Relaxed structures: NbSe2ICl

One point defect at a time was put into NbSe2ICl: Cl vacancy; I-on-Cl antisite; Se vacancy (site 2 of 2). The perfect cell has 30 atoms. Its lattice was held, and the atoms relaxed.

A neutral Cl vacancy in NbSe2ICl (P-1), 30-atom cell, spin-polarized, relaxed in r2SCAN+D3(BJ):
29
Lattice="0.2327 4.7662 -6.8362 0.6157 -7.3027 -6.5341 -9.7264 -5.9949 0.3625" pbc="T T T"
Cl -8.568 -9.042 -11.565
Se -2.414 -2.337 -11.154
Se 0.278 -1.398 -8.865
Se -2.728 -7.522 -8.662
I -3.907 -4.179 -8.36
I -0.767 1.797 -8.423
Cl -3.16 -0.696 -8.072
I -7.016 -10.227 -8.042
Se -0.613 -3.064 -7.552
Cl -6.24 -6.831 -7.522
Se -7.136 -3.023 -7.355
Se -3.633 -8.984 -7.126
Nb -0.943 -0.598 -6.682
Nb -4.893 -1.945 -6.608
Nb -7.472 -0.556 -6.553
Nb -3.828 -6.456 -6.541
Nb -1.344 -7.946 -6.447
Nb -8.143 -8.002 -6.334
Se -5.211 0.516 -5.821
Se -1.598 -5.474 -5.587
Se -8.421 -5.557 -5.472
Cl -2.678 -1.839 -5.243
I -1.883 1.708 -4.952
I -5.032 -4.358 -4.81
I -7.917 -10.231 -4.538
Se -6.046 -1.076 -4.403
Se -9.326 -7.186 -4.139
Se -6.554 -6.174 -1.925
Cl -0.232 0.55 -1.413

A neutral Cl vacancy in NbSe2ICl (P-1), 30-atom cell, spin-polarized, relaxed in rVV10:
29
Lattice="0.2106 4.7953 -6.7742 0.6532 -7.3955 -6.5052 -9.8333 -6.0105 0.3389" pbc="T T T"
Cl -8.668 -9.126 -11.48
Se -2.463 -2.385 -11.044
Se 0.3 -1.403 -8.856
Se -2.743 -7.575 -8.669
I -0.81 1.814 -8.397
I -3.951 -4.224 -8.343
I -7.066 -10.315 -8.06
Cl -3.206 -0.703 -8.042
Cl -6.28 -6.881 -7.518
Se -0.611 -3.135 -7.521
Se -7.236 -3.066 -7.304
Se -3.659 -9.084 -7.096
Nb -4.956 -1.963 -6.562
Nb -0.955 -0.629 -6.635
Nb -3.873 -6.529 -6.503
Nb -7.576 -0.551 -6.509
Nb -1.337 -8.021 -6.423
Nb -8.216 -8.058 -6.316
Se -5.278 0.537 -5.77
Se -1.594 -5.498 -5.577
Se -8.507 -5.572 -5.453
Cl -2.711 -1.881 -5.18
I -1.912 1.714 -4.869
I -5.082 -4.418 -4.738
I -7.96 -10.316 -4.493
Se -6.137 -1.093 -4.319
Se -9.418 -7.244 -4.083
Se -6.613 -6.213 -1.978
Cl -0.234 0.564 -1.432

A neutral I-on-Cl antisite in NbSe2ICl (P-1), 30-atom cell, relaxed in r2SCAN+D3(BJ):
30
Lattice="0.2327 4.7662 -6.8362 0.6157 -7.3027 -6.5341 -9.7264 -5.9949 0.3625" pbc="T T T"
Cl -8.621 -9.117 -11.598
Se -2.235 -2.287 -11.167
Se 0.319 -1.396 -8.868
Se -2.74 -7.392 -8.687
I -0.746 1.806 -8.477
I -3.861 -4.189 -8.228
I -6.987 -10.226 -7.98
Cl -3.168 -0.682 -8.038
Cl -6.247 -6.743 -7.735
Se -0.561 -3.038 -7.539
Se -7.113 -3.024 -7.355
Se -3.582 -9.015 -7.317
Nb -0.917 -0.581 -6.696
Nb -1.344 -7.95 -6.519
Nb -3.915 -6.567 -6.477
Nb -4.897 -1.92 -6.549
Nb -7.505 -0.574 -6.504
Nb -8.071 -7.978 -6.323
Se -1.687 -5.46 -5.765
Se -5.281 0.523 -5.709
Se -8.405 -5.512 -5.509
Cl -2.649 -1.796 -5.214
I -1.935 1.728 -5.027
I -4.993 -4.322 -4.785
I -5.666 -8.013 -4.707
I -8.235 -10.407 -4.542
Se -6.092 -1.127 -4.35
Se -9.284 -7.13 -4.155
Se -6.55 -6.107 -1.848
Cl -0.205 0.526 -1.45

A neutral I-on-Cl antisite in NbSe2ICl (P-1), 30-atom cell, relaxed in rVV10:
30
Lattice="0.2106 4.7953 -6.7742 0.6532 -7.3955 -6.5052 -9.8333 -6.0105 0.3389" pbc="T T T"
Cl -8.708 -9.219 -11.51
Se -2.271 -2.354 -11.042
Se 0.326 -1.416 -8.864
Se -2.74 -7.458 -8.698
I -0.778 1.817 -8.458
I -3.896 -4.224 -8.21
I -7.049 -10.307 -7.996
Cl -3.212 -0.681 -8.01
Cl -6.303 -6.786 -7.734
Se -0.568 -3.101 -7.503
Se -3.603 -9.124 -7.3
Se -7.208 -3.058 -7.317
Nb -0.932 -0.604 -6.651
Nb -1.33 -8.036 -6.495
Nb -3.942 -6.635 -6.452
Nb -4.958 -1.929 -6.506
Nb -7.611 -0.567 -6.454
Nb -8.15 -8.03 -6.312
Se -1.683 -5.509 -5.723
Se -5.352 0.555 -5.656
Se -8.491 -5.523 -5.491
Cl -2.68 -1.831 -5.155
I -1.964 1.728 -4.947
I -5.72 -8.106 -4.678
I -5.039 -4.368 -4.717
I -8.304 -10.498 -4.497
Se -6.177 -1.139 -4.269
Se -9.38 -7.183 -4.102
Se -6.612 -6.121 -1.898
Cl -0.208 0.546 -1.462

A neutral Se vacancy (site 2 of 2) in NbSe2ICl (P-1), 30-atom cell, relaxed in r2SCAN+D3(BJ):
29
Lattice="0.2327 4.7662 -6.8362 0.6157 -7.3027 -6.5341 -9.7264 -5.9949 0.3625" pbc="T T T"
Cl -8.517 -9.118 -11.58
Se -2.375 -2.392 -11.061
Se 0.339 -1.408 -8.845
Se -2.858 -7.545 -8.56
I -0.769 1.796 -8.404
I -3.834 -4.297 -8.253
Cl -3.237 -0.633 -7.968
I -6.866 -10.277 -7.916
Cl -6.247 -6.776 -7.778
Se -0.489 -3.069 -7.509
Se -7.118 -3.04 -7.435
Se -3.633 -9.128 -7.105
Nb -0.897 -0.619 -6.657
Nb -4.895 -1.955 -6.641
Nb -7.493 -0.597 -6.592
Nb -1.406 -7.998 -6.412
Nb -4.014 -6.638 -6.398
Nb -8.004 -7.962 -6.306
Se -1.791 -5.532 -5.612
Se -8.414 -5.508 -5.485
Cl -2.622 -1.876 -5.241
I -1.99 1.633 -4.963
Cl -5.773 -7.805 -4.918
Se -5.687 -0.396 -4.929
I -5.095 -4.221 -4.77
I -8.118 -10.371 -4.566
Se -9.233 -7.164 -4.136
Se -6.538 -6.16 -1.941
Cl -0.338 0.534 -1.398

A neutral Se vacancy (site 2 of 2) in NbSe2ICl (P-1), 30-atom cell, relaxed in rVV10:
29
Lattice="0.2106 4.7953 -6.7742 0.6532 -7.3955 -6.5052 -9.8333 -6.0105 0.3389" pbc="T T T"
Cl -8.601 -9.214 -11.493
Se -2.408 -2.449 -10.938
Se 0.346 -1.439 -8.835
Se -2.869 -7.623 -8.571
I -0.797 1.805 -8.385
I -3.883 -4.333 -8.251
I -6.921 -10.359 -7.925
Cl -3.283 -0.631 -7.936
Cl -6.304 -6.833 -7.779
Se -0.494 -3.138 -7.462
Se -7.215 -3.073 -7.394
Se -3.653 -9.246 -7.08
Nb -4.96 -1.961 -6.594
Nb -0.912 -0.643 -6.611
Nb -7.595 -0.589 -6.543
Nb -1.391 -8.085 -6.389
Nb -4.045 -6.712 -6.373
Nb -8.081 -8.02 -6.287
Se -1.79 -5.577 -5.586
Se -8.5 -5.522 -5.464
Cl -2.659 -1.905 -5.174
Cl -5.822 -7.886 -4.88
Se -5.753 -0.362 -4.865
I -2.021 1.635 -4.885
I -5.143 -4.262 -4.704
I -8.178 -10.46 -4.513
Se -9.333 -7.217 -4.081
Se -6.596 -6.18 -1.991
Cl -0.343 0.552 -1.414
